Relaxed structures from a DFT study of an O vacancy near the interface of HfO2 on Si(001)

They can include metastable forms and reference structures, such as a clean host or a free molecule. Learned potentials proposed many of the starting structures, and made any amorphous part.

A periodic cell (H4Hf39O89Si104, charge +1, net moment 1 μB), relaxed in r2SCAN:
236
Lattice="10.8885 0 0 0 10.8885 0 -0.3885 -0.5417 31.6355" pbc="T T T"
O 1.299 4.221 0.128
O 1.367 9.357 0.127
Si 7.652 8.314 0.366
Si 0.16 10.448 0.39
Si 5.356 10.61 0.484
Si 2.39 3.021 0.565
Si 0.006 5.161 0.617
Si 7.458 3.166 0.713
Si 5.837 4.981 0.736
Si 2.398 8.201 0.671
Si 1.21 1.286 1.69
Si 9.339 9.427 1.675
Si 6.565 1.294 1.803
Si 9.352 3.98 1.911
Si 3.985 4.071 1.903
Si 1.149 6.721 1.945
Si 6.737 6.762 1.927
Si 3.927 9.434 1.92
Si 8.047 -0.052 3.093
Si 2.563 -0.004 3.177
Si 5.251 2.633 3.25
Si 10.734 2.569 3.171
Si 10.648 8.123 3.193
Si 2.604 5.419 3.252
Si 8.106 5.434 3.295
Si 5.311 8.082 3.253
Si 1.217 3.996 4.53
Si 1.174 9.497 4.521
Si 6.693 9.498 4.527
Si 3.905 1.296 4.616
Si 9.367 1.264 4.555
Si 6.662 4.03 4.56
Si 3.929 6.765 4.631
Si 9.419 6.778 4.662
Si 5.316 -0.057 5.917
Si 10.721 -0.064 5.933
Si 2.56 2.675 5.948
Si 8.028 2.659 5.911
Si 5.299 5.384 5.948
Si 10.792 5.379 5.937
Si 2.544 8.144 5.92
Si 8.018 8.148 5.942
Si 1.192 1.312 7.286
Si 6.663 1.31 7.296
Si 3.932 4.031 7.317
Si 9.395 4.029 7.268
Si 1.234 6.755 7.315
Si 6.66 6.775 7.285
Si 3.937 9.482 7.271
Si 9.377 9.48 7.325
Si 2.58 -0.039 8.617
Si 10.74 2.685 8.647
Si 8.044 5.413 8.61
Si 5.284 8.117 8.64
Si 8.017 -0.042 8.679
Si 5.303 2.667 8.665
Si 2.592 5.405 8.688
Si 10.74 8.111 8.669
Si 3.91 1.307 10.013
Si 9.389 1.339 10.019
Si 1.207 4.033 10.036
Si 6.686 4.073 9.977
Si 9.381 6.74 10.028
Si 3.965 6.765 10.044
Si 1.242 9.491 9.992
Si 6.626 9.476 10.023
Si -0.102 -0.016 11.338
Si 8.047 2.745 11.345
Si 5.251 -0.047 11.379
Si 2.571 2.666 11.394
Si -0.134 5.402 11.406
Si 5.336 5.389 11.381
Si 2.594 8.141 11.368
Si 7.975 8.078 11.359
Si 6.602 1.424 12.621
Si 9.383 9.486 12.585
Si 3.965 4.023 12.728
Si 1.278 6.761 12.733
Si 1.222 1.317 12.796
Si 9.398 4.054 12.796
Si 6.655 6.721 12.809
Si 3.911 9.479 12.795
Si 8.017 0.047 13.785
Si -0.167 8.145 13.946
Si 5.295 2.686 14.128
Si 2.682 5.409 14.094
Si 5.252 8.077 14.142
Si 2.571 -0.032 14.191
Si -0.091 2.725 14.17
Si 8.031 5.368 14.202
Si 6.713 9.604 15.137
Si 9.258 1.324 15.285
Si 9.508 6.767 15.403
Si 1.144 9.422 15.423
Si 1.342 4.104 15.527
Si 3.988 1.301 15.576
Si 6.625 4.013 15.595
Si 3.953 6.719 15.645
Si 8.16 8.357 16.398
Si 10.352 -0.275 16.526
Si 5.594 -0.009 16.734
Si 0.367 5.879 16.718
Si 2.01 7.624 16.651
Si 7.708 2.289 16.774
Si 2.949 2.98 16.886
Si 5.19 5.198 17.086
O 9.21 9.503 17.204
O 7.036 7.66 17.319
O 6.67 1.103 17.357
O 4.088 4.009 17.634
O 10.601 0.465 18.003
H 8.41 2.842 17.965
O 5.047 9.883 17.968
H 2.191 8.078 18.052
O -0.008 5.442 18.243
O 2.39 2.384 18.326
O 5.802 5.762 18.52
Hf 5.994 8.047 18.956
Hf 9.234 10.279 19.274
Hf 0.976 1.435 19.418
O 7.72 9.031 19.389
O 1.683 10.348 19.531
O 3.921 7.912 19.579
Hf 3.686 10.034 19.667
O 10.566 2.889 19.812
O 8.565 6.193 19.814
O 8.097 0.941 19.901
O 4.324 1.102 19.885
O 5.979 3.054 20.031
Hf 3.924 3.207 20.04
Hf 10.119 4.908 19.969
O 10.12 8.803 20.308
O 2.496 4.603 20.423
Hf 6.828 5.034 20.371
O 5.487 9.786 20.629
Hf 6.239 0.987 20.739
O 8.491 3.852 20.718
O 6.512 7.202 20.714
O 10.495 0.424 20.772
O 4.82 5.118 20.968
O 2.06 1.981 21.056
Hf 3.329 6.644 21.069
Hf 8.383 7.896 21.114
Hf 9.223 2.057 21.387
O 0.406 5.318 21.525
Hf 0.87 9.656 21.463
O 1.545 7.702 21.577
O 2.965 10.099 21.608
O 7.655 9.884 21.876
O 4.011 2.955 22.131
O 7.331 1.966 22.196
Hf 1.692 3.816 22.216
O 9.242 6.4 22.335
O 4.435 7.606 22.332
O 6.851 5.162 22.533
O 5.234 0.564 22.607
O -0.206 2.884 22.583
Hf 3.202 0.919 22.693
Hf 5.721 9.087 22.671
O 3.003 5.364 22.949
O 10.245 8.794 22.904
Hf 0.241 6.809 22.966
Hf 4.989 4.569 23.065
O 1.115 -0.147 23.245
O 7.424 7.933 23.208
O 9.292 0.797 23.397
O 2.104 2.338 23.705
Hf 8.641 9.817 23.676
Hf 8.041 6.04 23.924
Hf 6.674 1.538 24.065
Hf 0.256 1.555 24.092
O 0.892 5.117 24.088
O 5.859 3.29 24.269
O 6.615 10.36 24.349
O 3.344 -0.315 24.401
O 1.713 7.776 24.357
O 5.017 8.491 24.724
O 4.767 5.739 24.793
O 9.927 6.684 24.804
Hf 2.66 6.138 24.941
O 8.541 4.407 25.163
Hf 1.681 9.661 25.283
O 0.325 2.895 25.61
O 5.112 1.303 25.662
O 7.909 1.534 25.734
O 7.498 6.924 25.71
O 8.739 9.606 25.683
O 0.707 0.429 25.802
Hf 10.541 4.819 25.78
Hf 4.841 10.202 25.775
Hf 5.533 7.132 26.106
O 1.483 5.597 26.55
Hf 9.325 7.798 26.524
O 3.506 7.065 26.616
O 0.27 8.702 26.677
Hf 7.695 3.299 26.792
O 3.082 9.725 26.795
O 5.723 4.012 26.984
O 6.189 9.246 27.08
Hf 4.493 2.402 27.232
Hf 7.919 -0.126 27.295
O 9.665 3.363 27.327
Hf 0.394 1.816 27.413
O 9.838 6.002 27.444
O 2.517 2.71 27.591
O 9.745 0.49 27.842
O 6.908 1.674 27.971
O 6.043 6.721 28.09
O 4.484 0.56 28.192
Hf 2.273 6.653 28.199
O 8.836 8.874 28.185
O 1.363 0.236 28.545
O 7.75 4.357 28.694
Hf -0.11 9.707 28.675
O 3.563 5.226 28.802
Hf 3.123 10.003 28.858
Hf 9.901 4.643 29
Hf 5.782 4.896 28.956
O 1.63 8.508 28.961
O 0.343 2.985 29.121
O 4.934 2.912 29.203
O 1.015 5.411 29.209
O 4.367 8.499 29.21
Hf 6.354 8.465 29.191
O 6.993 -0.454 29.265
Hf 2.232 3.684 29.391
Hf 5.82 1.123 29.694
O 7.494 7.319 30.451
O 10.193 10.196 30.499
O 4.402 -0.116 30.709
O 2.695 2.285 30.734
H 7.368 2.291 30.845
O 5.399 5.045 30.861
O 9.697 5.06 30.918
H 2.658 7 31.129
O 6.074 8.936 31.549

A periodic cell (H4Hf39O89Si104, charge +1, net moment 1 μB), relaxed in r2SCAN:
236
Lattice="10.8885 0 0 0 10.8885 0 -0.3885 -0.5417 31.6355" pbc="T T T"
O 1.366 9.361 0.106
O 1.218 4.185 0.218
Si 7.678 8.35 0.439
Si 0.175 10.465 0.39
Si 5.358 10.639 0.469
Si 2.379 3.058 0.578
Si 10.86 5.187 0.63
Si 7.431 3.191 0.723
Si 5.808 5.005 0.73
Si 2.398 8.209 0.669
Si 1.22 1.3 1.694
Si 9.353 9.473 1.712
Si 6.545 1.319 1.82
Si 9.314 4.011 1.921
Si 3.968 4.104 1.928
Si 6.71 6.78 1.938
Si 3.921 9.46 1.911
Si 1.135 6.745 1.952
Si 8.03 -0.02 3.113
Si 2.557 0.01 3.186
Si 10.722 2.591 3.162
Si 10.646 8.145 3.215
Si 5.229 2.655 3.271
Si 2.583 5.447 3.27
Si 8.072 5.451 3.313
Si 5.292 8.109 3.262
Si 1.197 4.014 4.535
Si 1.169 9.516 4.537
Si 6.679 9.517 4.537
Si 3.889 1.313 4.629
Si 9.357 1.296 4.563
Si 6.639 4.048 4.583
Si 3.912 6.79 4.643
Si 9.4 6.797 4.668
Si 5.302 -0.042 5.928
Si 10.707 -0.045 5.938
Si 8.011 2.68 5.925
Si 10.772 5.394 5.943
Si 2.53 8.163 5.938
Si 2.537 2.692 5.956
Si 5.277 5.403 5.962
Si 8.001 8.164 5.952
Si 1.173 1.328 7.297
Si 6.648 1.324 7.306
Si 3.91 4.047 7.327
Si 9.379 4.047 7.28
Si 1.215 6.769 7.324
Si 6.644 6.79 7.296
Si 3.923 9.498 7.286
Si 9.362 9.497 7.331
Si 2.561 -0.026 8.627
Si 8.026 5.428 8.621
Si 7.999 -0.031 8.687
Si 5.284 2.681 8.671
Si 10.721 2.698 8.657
Si 2.57 5.417 8.698
Si 5.267 8.13 8.651
Si 10.722 8.124 8.675
Si 3.891 1.319 10.02
Si 9.37 1.35 10.025
Si 1.188 4.044 10.045
Si 6.669 4.083 9.982
Si 9.365 6.753 10.036
Si 1.223 9.5 10
Si 6.61 9.488 10.032
Si 3.947 6.775 10.051
Si -0.122 -0.006 11.34
Si 5.233 -0.037 11.383
Si 2.55 2.675 11.399
Si 8.024 2.751 11.351
Si 5.318 5.395 11.383
Si 10.736 5.411 11.412
Si 2.575 8.149 11.372
Si 7.957 8.088 11.364
Si 6.581 1.431 12.63
Si 9.363 9.498 12.588
Si 3.952 4.024 12.729
Si 1.264 6.763 12.735
Si 1.2 1.326 12.799
Si 9.377 4.059 12.798
Si 6.638 6.726 12.809
Si 3.892 9.488 12.797
Si 7.996 0.053 13.786
Si 10.704 8.15 13.929
Si 5.27 2.685 14.133
Si 2.67 5.409 14.084
Si 5.235 8.083 14.134
Si 2.549 -0.023 14.187
Si -0.117 2.727 14.171
Si 8.007 5.368 14.198
Si 6.69 9.609 15.136
Si 9.231 1.325 15.292
Si 9.49 6.774 15.379
Si 1.122 9.426 15.406
Si 1.329 4.105 15.512
Si 3.961 1.301 15.585
Si 6.601 4.011 15.595
Si 3.939 6.722 15.63
Si 8.143 8.354 16.378
Si 10.335 -0.281 16.512
Si 2.001 7.635 16.625
Si 5.564 -0.018 16.733
Si 0.36 5.896 16.668
Si 7.675 2.281 16.774
Si 2.924 2.989 16.885
Si 5.161 5.203 17.068
O 9.196 9.491 17.194
O 7.035 7.654 17.318
O 6.629 1.101 17.363
O 4.052 4.028 17.633
O 10.605 0.432 17.997
H 8.375 2.838 17.962
H 2.189 8.092 18.026
O 5.024 9.862 17.971
O -0.021 5.447 18.19
O 2.374 2.399 18.34
O 5.775 5.773 18.504
Hf 5.995 8.036 18.952
Hf 9.238 10.231 19.26
Hf 0.974 1.4 19.416
O 7.715 8.996 19.403
O 1.665 10.301 19.541
O 3.91 7.874 19.598
Hf 3.659 10.011 19.664
O 10.559 2.848 19.752
O 8.551 6.187 19.829
O 8.071 0.888 19.862
O 4.274 1.073 19.881
Hf 10.098 4.87 19.884
O 5.918 3.023 19.988
Hf 3.864 3.181 20.053
Hf 6.819 5.008 20.312
O 10.111 8.757 20.305
O 8.456 3.784 20.545
O 2.483 4.647 20.487
O 5.47 9.764 20.614
Hf 6.214 1.001 20.694
O 6.47 7.192 20.741
O 10.479 0.389 20.763
O 2.052 2.007 21.041
O 4.82 5.104 20.964
Hf 3.295 6.575 20.996
Hf 8.37 7.853 21.135
Hf 9.194 2.037 21.304
O 0.33 5.308 21.443
Hf 0.852 9.596 21.473
O 1.549 7.63 21.561
O 2.949 10.087 21.623
O 7.619 9.886 21.885
O 7.305 1.977 22.134
O 4.031 2.907 22.131
Hf 1.623 3.845 22.296
O 6.934 5.021 22.411
O 9.159 6.378 22.404
O -0.242 2.817 22.512
O 4.279 7.651 22.45
O 5.243 0.525 22.583
Hf 5.738 9.189 22.639
Hf 3.188 0.927 22.682
O 10.207 8.771 22.865
Hf 5.106 4.481 23.028
O 3.128 5.375 23.049
Hf 0.183 6.731 22.984
O 1.069 -0.171 23.248
O 7.377 7.956 23.231
O 9.177 0.783 23.417
O 2.05 2.316 23.679
Hf 8.638 9.75 23.692
O 0.708 4.981 23.896
Hf 6.787 1.493 24.045
Hf 7.876 6.019 23.965
Hf 0.185 1.535 24.066
O 5.932 3.228 24.26
Hf 3.513 6.978 24.288
O 1.732 7.889 24.265
O 3.332 -0.243 24.433
O 6.581 10.326 24.357
O 5.503 5.964 24.509
O 4.899 8.506 24.725
O 9.946 6.705 24.81
O 8.49 4.453 25.202
Hf 1.639 9.696 25.276
O 5.168 1.321 25.619
O 0.279 2.875 25.559
O 7.973 1.532 25.75
Hf -0.259 4.848 25.708
O 8.787 9.64 25.689
O 0.678 0.455 25.792
O 7.638 7.024 25.782
Hf 4.813 10.271 25.815
Hf 5.757 7.256 26.264
O 3.711 6.858 26.363
Hf 9.422 7.788 26.545
O 1.356 5.585 26.569
O 0.331 8.749 26.672
Hf 7.761 3.326 26.8
O 3.093 9.608 26.764
O 5.769 4.038 26.951
O 6.213 9.206 27.022
Hf 4.525 2.447 27.147
Hf 8.004 -0.101 27.284
O 9.726 3.39 27.341
Hf 0.434 1.856 27.385
O 2.547 2.685 27.507
O 9.825 6.054 27.51
O 9.795 0.514 27.867
O 6.897 1.679 27.94
Hf 2.302 6.576 27.944
O 4.504 0.513 28.061
O 6.175 6.722 28.172
O 8.868 8.905 28.191
O 1.42 0.223 28.534
O 3.641 5.212 28.622
O 7.77 4.324 28.704
Hf -0.05 9.719 28.691
Hf 3.151 9.924 28.82
Hf 5.813 4.869 28.939
O 1.692 8.46 28.891
Hf 10.02 4.676 28.992
O 4.88 2.894 29.145
O 0.446 3.004 29.104
O 7.029 -0.435 29.238
O 1.149 5.416 29.227
O 4.505 8.534 29.191
Hf 2.345 3.693 29.313
Hf 6.485 8.481 29.265
Hf 5.795 1.106 29.598
O 7.573 7.343 30.539
O 10.212 10.221 30.5
O 4.415 -0.099 30.678
O 2.721 2.38 30.762
O 5.344 5.015 30.834
H 7.282 2.304 30.851
O 9.726 5.09 30.899
H 2.679 7.002 31.151
O 6.111 8.976 31.56

A periodic cell (H4Hf39O89Si104), relaxed in r2SCAN:
236
Lattice="10.8885 0 0 0 10.8885 0 -0.3885 -0.5417 31.6355" pbc="T T T"
O 1.29 9.371 0.149
O 1.193 4.208 0.249
Si 7.593 8.295 0.349
Si 0.119 10.501 0.399
Si 5.501 10.763 0.361
Si 7.401 3.105 0.477
Si 2.354 3.084 0.615
Si 5.855 4.947 0.732
Si 10.82 5.197 0.665
Si 2.369 8.257 0.698
Si 1.18 1.325 1.706
Si 9.251 9.5 1.651
Si 9.191 3.986 1.825
Si 3.955 9.558 1.811
Si 6.471 1.464 1.884
Si 3.955 4.145 1.94
Si 6.673 6.772 1.928
Si 1.095 6.778 1.96
Si 7.948 0.028 3.078
Si 10.651 2.64 3.119
Si 2.553 0.026 3.153
Si 5.248 8.156 3.201
Si 10.581 8.193 3.18
Si 5.173 2.721 3.343
Si 2.548 5.48 3.266
Si 8.052 5.453 3.279
Si 9.314 1.321 4.524
Si 1.146 4.041 4.509
Si 6.632 9.545 4.507
Si 1.135 9.553 4.497
Si 3.83 1.345 4.636
Si 6.609 4.107 4.597
Si 3.89 6.838 4.611
Si 9.357 6.823 4.634
Si 5.266 -0.011 5.91
Si 10.679 -0.005 5.906
Si 2.479 2.725 5.948
Si 7.981 2.711 5.906
Si 10.738 5.432 5.92
Si 2.496 8.2 5.907
Si 7.963 8.197 5.923
Si 5.251 5.462 5.957
Si 1.132 1.361 7.289
Si 6.621 1.353 7.286
Si 3.88 4.083 7.299
Si 9.35 4.079 7.26
Si 1.19 6.801 7.299
Si 6.616 6.838 7.29
Si 3.89 9.531 7.265
Si 9.335 9.528 7.296
Si 2.535 0.011 8.612
Si 5.259 2.717 8.65
Si 10.692 2.734 8.649
Si 7.999 5.461 8.605
Si 5.24 8.174 8.643
Si 7.979 0 8.666
Si 2.548 5.45 8.681
Si 10.699 8.16 8.652
Si 3.876 1.351 10.003
Si 9.35 1.378 10.012
Si 1.172 4.074 10.03
Si 6.649 4.113 9.968
Si 3.929 6.805 10.035
Si 9.346 6.784 10.016
Si 1.205 9.53 9.982
Si 6.593 9.522 10.018
Si -0.133 0.022 11.335
Si 8.011 2.783 11.341
Si 5.222 -0.004 11.376
Si 2.538 2.708 11.392
Si 5.303 5.427 11.377
Si 10.72 5.442 11.4
Si 7.941 8.119 11.357
Si 2.56 8.182 11.362
Si 6.579 1.458 12.622
Si 9.356 9.521 12.584
Si 3.935 4.062 12.726
Si 1.244 6.8 12.724
Si 1.195 1.353 12.794
Si 9.37 4.088 12.79
Si 6.626 6.756 12.806
Si 3.885 9.513 12.788
Si 7.996 0.082 13.801
Si 10.695 8.175 13.959
Si 5.272 2.722 14.131
Si 2.652 5.447 14.101
Si 5.226 8.113 14.145
Si 2.549 -0.002 14.192
Si -0.117 2.759 14.173
Si 8.008 5.4 14.203
Si 6.702 9.622 15.143
Si 9.251 1.349 15.302
Si 9.49 6.784 15.418
Si 1.133 9.442 15.43
Si 1.326 4.123 15.532
Si 3.975 1.323 15.572
Si 6.612 4.04 15.596
Si 3.935 6.751 15.652
Si 8.144 8.374 16.418
Si 10.345 -0.257 16.55
Si 5.58 0.007 16.745
Si 0.353 5.89 16.744
Si 1.995 7.647 16.674
Si 7.695 2.317 16.791
Si 2.941 2.993 16.894
Si 5.182 5.222 17.097
O 9.201 9.518 17.204
O 6.653 1.13 17.349
O 7.004 7.679 17.311
O 4.078 4.03 17.608
O 10.607 0.461 18.02
H 8.387 2.872 17.984
O 5.042 9.896 17.961
H 2.168 8.095 18.076
O 2.392 2.376 18.316
O 0.007 5.443 18.264
O 5.805 5.766 18.521
Hf 6.009 8.045 18.998
Hf 9.259 10.263 19.308
Hf 1.007 1.429 19.446
O 7.76 9.001 19.387
O 1.708 10.339 19.531
O 3.941 7.904 19.574
Hf 3.71 10.028 19.689
O 10.584 2.876 19.806
O 8.591 6.162 19.811
O 8.122 0.928 19.901
O 4.36 1.091 19.884
O 6.021 3.04 20.031
Hf 10.148 4.89 20.007
Hf 3.965 3.195 20.09
O 10.155 8.78 20.322
O 2.536 4.591 20.427
Hf 6.867 5.011 20.394
O 5.532 9.76 20.614
O 6.549 7.173 20.72
O 10.523 0.409 20.783
Hf 6.269 0.963 20.756
O 8.529 3.835 20.757
O 4.862 5.096 20.975
O 2.098 1.975 21.06
Hf 3.366 6.627 21.087
Hf 8.417 7.872 21.138
Hf 9.253 2.032 21.417
O 0.457 5.303 21.535
Hf 0.904 9.637 21.48
O 1.588 7.689 21.57
O 3 10.081 21.614
O 7.718 9.852 21.865
O 4.049 2.937 22.146
O 7.362 1.931 22.205
Hf 1.739 3.808 22.244
O 9.297 6.382 22.334
O 4.481 7.597 22.325
O 6.904 5.151 22.54
O 5.269 0.518 22.604
O -0.167 2.873 22.582
Hf 3.239 0.888 22.731
Hf 5.768 9.074 22.712
O 3.053 5.36 22.944
O 10.31 8.782 22.922
Hf 0.3 6.793 22.983
Hf 5.044 4.566 23.087
O 1.161 -0.137 23.229
O 7.48 7.908 23.211
O 9.337 0.782 23.395
O 2.145 2.329 23.711
Hf 8.685 9.799 23.69
Hf 8.113 6 23.952
Hf 0.295 1.549 24.106
Hf 6.731 1.51 24.107
O 0.956 5.096 24.09
O 5.895 3.264 24.249
O 1.77 7.758 24.34
O 6.694 10.332 24.332
O 3.379 -0.309 24.422
O 5.052 8.501 24.706
O 4.83 5.73 24.789
O 9.995 6.663 24.806
Hf 2.731 6.135 24.96
O 8.625 4.382 25.178
Hf 1.696 9.632 25.294
O 5.203 1.261 25.629
O 0.398 2.89 25.609
O 7.976 1.515 25.743
O 7.575 6.893 25.713
O 8.781 9.57 25.689
O 0.742 0.424 25.796
Hf -0.254 4.814 25.808
Hf 4.84 10.183 25.836
Hf 5.616 7.149 26.124
Hf 9.41 7.778 26.54
O 1.572 5.607 26.566
O 3.584 7.069 26.597
O 0.334 8.697 26.641
O 3.069 9.675 26.781
Hf 7.802 3.263 26.852
O 5.832 3.918 26.999
O 6.158 9.071 27.047
Hf 4.558 2.333 27.232
Hf 8.015 -0.168 27.326
O 9.783 3.37 27.345
Hf 0.472 1.82 27.421
O 2.587 2.671 27.542
O 9.929 5.998 27.463
O 9.818 0.492 27.839
O 4.577 0.441 28.037
O 7.091 1.639 28.049
O 6.085 6.626 28.098
O 8.967 8.869 28.182
Hf 2.444 6.709 28.253
O 1.434 0.245 28.557
O 7.857 4.343 28.708
O 3.692 5.203 28.742
Hf -0.054 9.71 28.719
Hf 3.165 10.024 28.87
Hf 10.033 4.654 29.03
Hf 5.863 4.797 28.992
O 1.63 8.524 28.983
O 0.463 2.998 29.127
O 4.235 8.328 29.123
O 6.992 10.274 29.118
O 4.923 2.825 29.183
O 1.167 5.414 29.214
Hf 6.25 8.364 29.201
Hf 2.377 3.681 29.336
Hf 5.991 1.054 29.746
O 7.475 7.286 30.442
O 10.2 10.275 30.498
O 4.339 -0.132 30.574
O 2.703 2.394 30.801
O 5.355 5.042 30.859
O 9.756 5.15 30.908
H 2.594 7.023 31.153
H 6.527 0.099 31.298
O 5.94 8.811 31.503

A periodic cell (H4Hf39O89Si104, charge +2), relaxed in HSE06:
236
Lattice="10.8885 0 0 0 10.8885 0 -0.3885 -0.5417 31.6355" pbc="T T T"
O 1.252 4.199 0.195
O 1.366 9.366 0.152
Si 7.648 8.341 0.389
Si 0.162 10.457 0.392
Si 5.366 10.636 0.505
Si 2.377 3.038 0.587
Si 10.871 5.169 0.632
Si 2.395 8.214 0.695
Si 7.449 3.182 0.772
Si 5.833 4.993 0.756
Si 1.206 1.292 1.703
Si 9.338 9.447 1.69
Si 6.557 1.306 1.855
Si 9.337 4.004 1.944
Si 3.975 4.087 1.924
Si 6.725 6.781 1.94
Si 3.924 9.456 1.933
Si 1.136 6.731 1.956
Si 8.043 -0.042 3.115
Si 2.555 0.008 3.191
Si 10.731 2.58 3.18
Si 10.641 8.136 3.203
Si 5.236 2.651 3.277
Si 2.592 5.432 3.265
Si 8.087 5.455 3.314
Si 5.302 8.1 3.267
Si 1.209 4.006 4.537
Si 1.168 9.507 4.526
Si 6.687 9.508 4.539
Si 3.893 1.308 4.628
Si 9.362 1.279 4.563
Si 6.649 4.047 4.574
Si 3.919 6.779 4.635
Si 9.41 6.794 4.67
Si 10.716 -0.056 5.934
Si 5.31 -0.049 5.921
Si 8.016 2.673 5.913
Si 10.782 5.388 5.937
Si 2.533 8.155 5.923
Si 2.546 2.687 5.955
Si 5.286 5.395 5.954
Si 8.008 8.158 5.951
Si 1.182 1.32 7.286
Si 6.655 1.32 7.295
Si 3.922 4.041 7.318
Si 9.385 4.039 7.265
Si 1.223 6.764 7.313
Si 6.649 6.783 7.285
Si 3.928 9.49 7.268
Si 9.37 9.49 7.324
Si 2.57 -0.032 8.612
Si 10.73 2.692 8.641
Si 8.032 5.419 8.606
Si 5.273 8.126 8.635
Si 8.008 -0.034 8.675
Si 5.294 2.676 8.661
Si 2.58 5.412 8.686
Si 10.731 8.118 8.664
Si 3.903 1.311 10.002
Si 9.382 1.345 10.008
Si 1.198 4.037 10.025
Si 6.679 4.077 9.969
Si 9.372 6.745 10.016
Si 3.956 6.772 10.033
Si 1.234 9.496 9.982
Si 6.617 9.482 10.011
Si -0.109 -0.011 11.327
Si 8.04 2.749 11.336
Si 7.962 8.081 11.345
Si 5.244 -0.045 11.369
Si 2.56 2.669 11.381
Si 5.327 5.392 11.369
Si 10.743 5.404 11.394
Si 2.586 8.149 11.357
Si 6.597 1.426 12.605
Si 9.373 9.488 12.565
Si 3.952 4.027 12.708
Si 1.264 6.768 12.711
Si 1.215 1.321 12.782
Si 9.39 4.056 12.783
Si 6.646 6.725 12.793
Si 3.903 9.481 12.782
Si 8.008 0.045 13.777
Si 10.71 8.148 13.935
Si 5.286 2.692 14.111
Si 2.667 5.411 14.079
Si 5.242 8.078 14.128
Si 2.564 -0.031 14.179
Si -0.099 2.726 14.156
Si 8.021 5.371 14.187
Si 6.707 9.597 15.125
Si 9.259 1.319 15.27
Si 9.497 6.767 15.389
Si 1.141 9.416 15.407
Si 1.335 4.1 15.509
Si 3.983 1.305 15.553
Si 6.618 4.016 15.574
Si 3.944 6.716 15.622
Si 8.152 8.357 16.397
Si 10.348 -0.282 16.526
Si 2.003 7.615 16.635
Si 5.584 -0.01 16.723
Si 7.702 2.289 16.75
Si 0.354 5.871 16.707
Si 2.947 2.979 16.876
Si 5.184 5.199 17.076
O 9.204 9.501 17.19
O 6.664 1.106 17.317
O 7.019 7.674 17.307
O 4.081 4.011 17.601
H 8.396 2.837 17.942
O 10.6 0.452 17.994
H 2.19 8.058 18.036
O 5.04 9.896 17.956
O -0.018 5.435 18.224
O 2.39 2.375 18.305
O 5.797 5.758 18.503
Hf 5.997 8.049 18.964
Hf 9.238 10.271 19.275
Hf 0.985 1.429 19.412
O 7.735 9.013 19.384
O 1.69 10.346 19.519
O 3.924 7.915 19.568
Hf 3.691 10.035 19.671
O 10.57 2.879 19.801
O 8.572 6.177 19.814
O 8.1 0.927 19.899
O 4.33 1.1 19.893
O 5.98 3.047 20.039
Hf 10.125 4.894 19.962
Hf 3.929 3.204 20.061
O 10.127 8.799 20.304
O 2.507 4.606 20.425
Hf 6.836 5.024 20.375
O 5.499 9.78 20.617
Hf 6.242 0.984 20.741
O 8.5 3.842 20.71
O 6.522 7.188 20.704
O 10.504 0.419 20.757
O 2.072 1.987 21.041
O 4.828 5.108 20.968
Hf 3.336 6.638 21.065
Hf 8.396 7.88 21.108
Hf 9.231 2.047 21.379
O 0.409 5.308 21.518
Hf 0.872 9.644 21.456
O 1.552 7.694 21.571
O 2.962 10.098 21.598
O 7.667 9.858 21.868
O 4.008 2.953 22.136
O 7.343 1.948 22.194
Hf 1.696 3.813 22.217
O 9.253 6.393 22.334
O 4.444 7.602 22.318
O 6.857 5.153 22.533
O 5.238 0.557 22.601
O -0.2 2.872 22.574
Hf 3.203 0.91 22.689
Hf 5.738 9.069 22.661
O 3.013 5.364 22.944
O 10.257 8.784 22.895
Hf 0.25 6.802 22.963
Hf 4.995 4.564 23.065
O 1.126 -0.157 23.24
O 7.44 7.919 23.202
O 9.309 0.779 23.385
O 2.104 2.326 23.691
Hf 8.649 9.804 23.666
Hf 8.055 6.028 23.921
Hf 0.261 1.545 24.083
Hf 6.675 1.529 24.061
O 0.908 5.115 24.083
O 5.857 3.277 24.262
O 6.626 10.348 24.332
O 3.351 -0.33 24.392
O 1.715 7.769 24.354
O 5.038 8.47 24.713
O 4.77 5.727 24.795
O 9.936 6.668 24.801
Hf 2.672 6.136 24.933
O 8.56 4.398 25.166
Hf 1.686 9.655 25.27
O 0.331 2.883 25.604
O 5.128 1.279 25.653
O 7.916 1.526 25.727
O 7.509 6.905 25.705
O 8.746 9.586 25.674
Hf 4.854 10.179 25.75
O 0.715 0.422 25.791
Hf 10.558 4.807 25.775
Hf 5.547 7.119 26.109
O 1.502 5.586 26.539
Hf 9.338 7.783 26.519
O 3.519 7.057 26.61
O 0.272 8.7 26.676
Hf 7.719 3.293 26.794
O 3.096 9.716 26.779
O 5.747 4.004 26.986
O 6.195 9.229 27.067
Hf 4.52 2.394 27.207
Hf 7.936 -0.137 27.276
O 9.688 3.356 27.328
Hf 0.408 1.803 27.403
O 9.864 5.989 27.442
O 2.546 2.695 27.568
O 9.757 0.477 27.834
O 6.909 1.666 27.955
O 6.055 6.712 28.097
O 4.491 0.554 28.186
Hf 2.28 6.635 28.182
O 8.845 8.866 28.174
O 1.371 0.221 28.536
O 7.769 4.342 28.689
Hf -0.104 9.699 28.67
O 3.585 5.223 28.79
Hf 3.127 9.986 28.825
O 1.647 8.493 28.944
Hf 9.932 4.629 29
Hf 5.798 4.879 28.959
O 0.378 2.978 29.107
O 7.007 -0.459 29.243
O 4.933 2.9 29.186
O 1.046 5.387 29.207
O 4.399 8.527 29.227
Hf 6.374 8.461 29.182
Hf 2.272 3.668 29.359
Hf 5.822 1.104 29.656
O 7.486 7.341 30.48
O 10.208 10.19 30.499
O 4.438 -0.081 30.732
O 2.693 2.328 30.763
H 7.32 2.303 30.907
O 5.413 5.007 30.868
O 9.707 5.052 30.915
H 2.664 7.014 31.163
O 6.09 8.972 31.593
